Relaxed structures from a DFT study of Al(N(CH3)2)I adsorbed on Al-terminated Al3Ti(110)

They can include metastable forms and reference structures, such as a clean host or a free molecule. Learned potentials proposed many of the starting structures, and made any amorphous part.

A slab (Al67C2H6INTi18), relaxed in rev-vdW-DF2 with the first 48 atoms held:
95
Lattice="10.842 0 0 -2.7105 12.9145 0 0 0 25" pbc="T T F"
Al 1.355 2.152 6
Al 4.066 2.152 6
Al 6.776 2.152 6
Al 9.487 2.152 6
Al -1.355 6.457 6
Al 1.355 6.457 6
Al 4.066 6.457 6
Al 6.776 6.457 6
Al -1.355 10.762 6
Al 1.355 10.762 6
Al 4.066 10.762 6
Al 6.776 10.762 6
Al 0 0 7.355
Ti 2.711 0 7.355
Al 5.421 0 7.355
Ti 8.132 0 7.355
Ti 0 4.305 7.355
Al 2.71 4.305 7.355
Ti 5.421 4.305 7.355
Al 8.132 4.305 7.355
Al 0 8.61 7.355
Ti 2.711 8.61 7.355
Al 5.421 8.61 7.355
Ti 8.131 8.61 7.355
Al 1.355 2.152 8.71
Al 4.066 2.152 8.71
Al 6.776 2.152 8.71
Al 9.487 2.152 8.71
Al -1.355 6.457 8.71
Al 1.355 6.457 8.71
Al 4.066 6.457 8.71
Al 6.776 6.457 8.71
Al -1.355 10.762 8.71
Al 1.355 10.762 8.71
Al 4.066 10.762 8.71
Al 6.776 10.762 8.71
Ti 0 0 10.066
Al 2.711 0 10.066
Ti 5.421 0 10.066
Al 8.132 0 10.066
Al 0 4.305 10.066
Ti 2.71 4.305 10.066
Al 5.421 4.305 10.066
Ti 8.132 4.305 10.066
Ti 0 8.61 10.066
Al 2.711 8.61 10.066
Ti 5.421 8.61 10.066
Al 8.131 8.61 10.066
Al 4.064 2.149 11.409
Al 1.353 2.164 11.392
Al 6.77 2.152 11.406
Al 9.481 2.158 11.402
Al -1.354 6.459 11.409
Al 1.357 6.459 11.415
Al 4.068 6.456 11.41
Al 6.779 6.454 11.408
Al -1.359 10.766 11.381
Al 1.349 10.757 11.444
Al 4.066 10.756 11.38
Al 6.775 10.76 11.406
Ti 2.691 0.005 12.763
Ti -0.009 4.305 12.787
Ti 5.417 4.298 12.789
Ti 2.726 8.613 12.79
Ti 8.139 8.611 12.778
Ti 5.414 12.912 12.776
Al 10.811 0.03 12.909
Al 2.712 12.857 12.92
Al 2.702 4.293 12.994
Al 8.124 4.308 12.967
Al 0.018 8.643 13.004
Al 5.437 8.588 12.951
Al 4.079 2.142 14.046
Al 4.12 10.733 14.008
Al -1.4 10.761 13.985
Al 6.767 2.137 14.054
Al 1.302 2.172 14.065
Al 9.458 2.151 14.056
Al -1.348 6.458 14.059
Al 1.358 6.464 14.068
Al 4.061 6.458 14.064
Al 6.779 6.455 14.065
Al 6.781 10.771 14.058
Al 1.442 10.719 14.233
Al 0.022 12.798 15.36
N 1.188 11.428 16.139
H 2.895 12.699 16.161
H -0.383 10.052 16.567
C 2.401 11.953 16.802
C 0.533 10.449 17.034
H 3.119 11.139 17.007
H 1.21 9.6 17.234
I 1.499 1.109 17.286
H 2.136 12.432 17.762
H 0.258 10.92 17.993

A slab (Al67C2H6INTi18), relaxed in rev-vdW-DF2 with the first 48 atoms held:
95
Lattice="10.842 0 0 -2.7105 12.9145 0 0 0 25" pbc="T T F"
Al 1.355 2.152 6
Al 4.066 2.152 6
Al 6.776 2.152 6
Al 9.487 2.152 6
Al -1.355 6.457 6
Al 1.355 6.457 6
Al 4.066 6.457 6
Al 6.776 6.457 6
Al -1.355 10.762 6
Al 1.355 10.762 6
Al 4.066 10.762 6
Al 6.776 10.762 6
Al 0 0 7.355
Ti 2.711 0 7.355
Al 5.421 0 7.355
Ti 8.132 0 7.355
Ti 0 4.305 7.355
Al 2.71 4.305 7.355
Ti 5.421 4.305 7.355
Al 8.132 4.305 7.355
Al 0 8.61 7.355
Ti 2.711 8.61 7.355
Al 5.421 8.61 7.355
Ti 8.131 8.61 7.355
Al 1.355 2.152 8.71
Al 4.066 2.152 8.71
Al 6.776 2.152 8.71
Al 9.487 2.152 8.71
Al -1.355 6.457 8.71
Al 1.355 6.457 8.71
Al 4.066 6.457 8.71
Al 6.776 6.457 8.71
Al -1.355 10.762 8.71
Al 1.355 10.762 8.71
Al 4.066 10.762 8.71
Al 6.776 10.762 8.71
Ti 0 0 10.066
Al 2.711 0 10.066
Ti 5.421 0 10.066
Al 8.132 0 10.066
Al 0 4.305 10.066
Ti 2.71 4.305 10.066
Al 5.421 4.305 10.066
Ti 8.132 4.305 10.066
Ti 0 8.61 10.066
Al 2.711 8.61 10.066
Ti 5.421 8.61 10.066
Al 8.131 8.61 10.066
Al 1.354 2.15 11.406
Al 6.77 2.148 11.445
Al 9.487 2.146 11.38
Al 4.062 2.157 11.381
Al 1.35 6.462 11.403
Al 4.064 6.468 11.392
Al 6.774 6.454 11.409
Al 9.481 6.457 11.407
Al -1.352 10.759 11.408
Al 1.357 10.764 11.409
Al 4.067 10.764 11.414
Al 6.778 10.761 11.41
Ti 2.717 0.002 12.778
Ti 8.147 0.003 12.79
Ti -0.008 4.302 12.776
Ti 5.401 4.309 12.766
Ti 2.702 8.61 12.787
Ti 8.127 8.603 12.79
Al 8.133 4.247 12.921
Al 2.679 4.334 12.908
Al 5.439 0.034 13.004
Al -0.008 8.612 12.968
Al 5.412 8.598 12.994
Al -2.694 12.893 12.951
Al 9.54 2.123 14.008
Al 4.02 2.152 13.983
Al 6.789 6.446 14.046
Al 1.359 2.16 14.058
Al 9.477 6.442 14.055
Al 1.326 6.456 14.057
Al 4.013 6.477 14.062
Al -1.352 10.761 14.065
Al 1.363 10.763 14.058
Al 4.069 10.769 14.068
Al 6.772 10.763 14.064
Al 6.863 2.109 14.235
Al 5.439 4.186 15.367
N 6.605 2.812 16.141
H 8.315 4.08 16.174
H 5.031 1.435 16.562
C 7.814 3.335 16.812
C 5.947 1.83 17.032
H 8.53 2.52 17.022
H 6.623 0.979 17.231
I 4.208 5.398 17.3
H 7.545 3.815 17.77
H 5.669 2.298 17.992

A slab (Al67C2H6INTi18), relaxed in rev-vdW-DF2 with the first 48 atoms held:
95
Lattice="10.842 0 0 -2.7105 12.9145 0 0 0 25" pbc="T T F"
Al 1.355 2.152 6
Al 4.066 2.152 6
Al 6.776 2.152 6
Al 9.487 2.152 6
Al -1.355 6.457 6
Al 1.355 6.457 6
Al 4.066 6.457 6
Al 6.776 6.457 6
Al -1.355 10.762 6
Al 1.355 10.762 6
Al 4.066 10.762 6
Al 6.776 10.762 6
Al 0 0 7.355
Ti 2.711 0 7.355
Al 5.421 0 7.355
Ti 8.132 0 7.355
Ti 0 4.305 7.355
Al 2.71 4.305 7.355
Ti 5.421 4.305 7.355
Al 8.132 4.305 7.355
Al 0 8.61 7.355
Ti 2.711 8.61 7.355
Al 5.421 8.61 7.355
Ti 8.131 8.61 7.355
Al 1.355 2.152 8.71
Al 4.066 2.152 8.71
Al 6.776 2.152 8.71
Al 9.487 2.152 8.71
Al -1.355 6.457 8.71
Al 1.355 6.457 8.71
Al 4.066 6.457 8.71
Al 6.776 6.457 8.71
Al -1.355 10.762 8.71
Al 1.355 10.762 8.71
Al 4.066 10.762 8.71
Al 6.776 10.762 8.71
Ti 0 0 10.066
Al 2.711 0 10.066
Ti 5.421 0 10.066
Al 8.132 0 10.066
Al 0 4.305 10.066
Ti 2.71 4.305 10.066
Al 5.421 4.305 10.066
Ti 8.132 4.305 10.066
Ti 0 8.61 10.066
Al 2.711 8.61 10.066
Ti 5.421 8.61 10.066
Al 8.131 8.61 10.066
Al 6.774 2.148 11.373
Al 9.501 2.135 11.438
Al 1.367 2.159 11.393
Al 4.068 2.151 11.4
Al -1.342 6.468 11.422
Al 1.366 6.455 11.404
Al 4.07 6.458 11.401
Al 6.781 6.461 11.412
Al -1.363 10.766 11.408
Al 1.347 10.758 11.41
Al 4.062 10.764 11.411
Al 6.773 10.768 11.411
Al 8.195 4.266 12.736
Ti 2.696 0.001 12.776
Ti 8.118 0.007 12.781
Ti 0.029 4.308 12.765
Ti 5.464 4.311 12.846
Ti 2.703 8.609 12.783
Ti 8.129 8.62 12.773
Al 2.684 12.867 12.937
Al 10.823 0.022 13.018
Al 2.736 4.313 12.966
Al -0.007 8.625 12.973
Al 5.409 8.651 12.955
Al 4.038 2.123 14.046
Al 6.724 2.065 13.972
Al 1.355 2.16 14.028
Al 1.344 6.47 14.048
Al 9.459 6.446 14.083
Al 4.056 6.482 14.054
Al 6.781 6.559 14.083
Al -1.363 10.761 14.062
Al 1.345 10.761 14.073
Al 4.055 10.771 14.073
Al 6.767 10.777 14.069
Al 9.47 2.222 14.246
Al 7.694 4.264 15.324
N 9.038 2.99 16.078
H -0.188 4.377 16.117
H 7.604 1.472 16.541
C -0.679 3.653 16.782
C 8.448 1.999 17.014
H 0.07 2.902 17.092
H 9.207 1.247 17.293
I 6.624 5.313 17.447
H 9.798 4.176 17.682
H 8.085 2.496 17.928
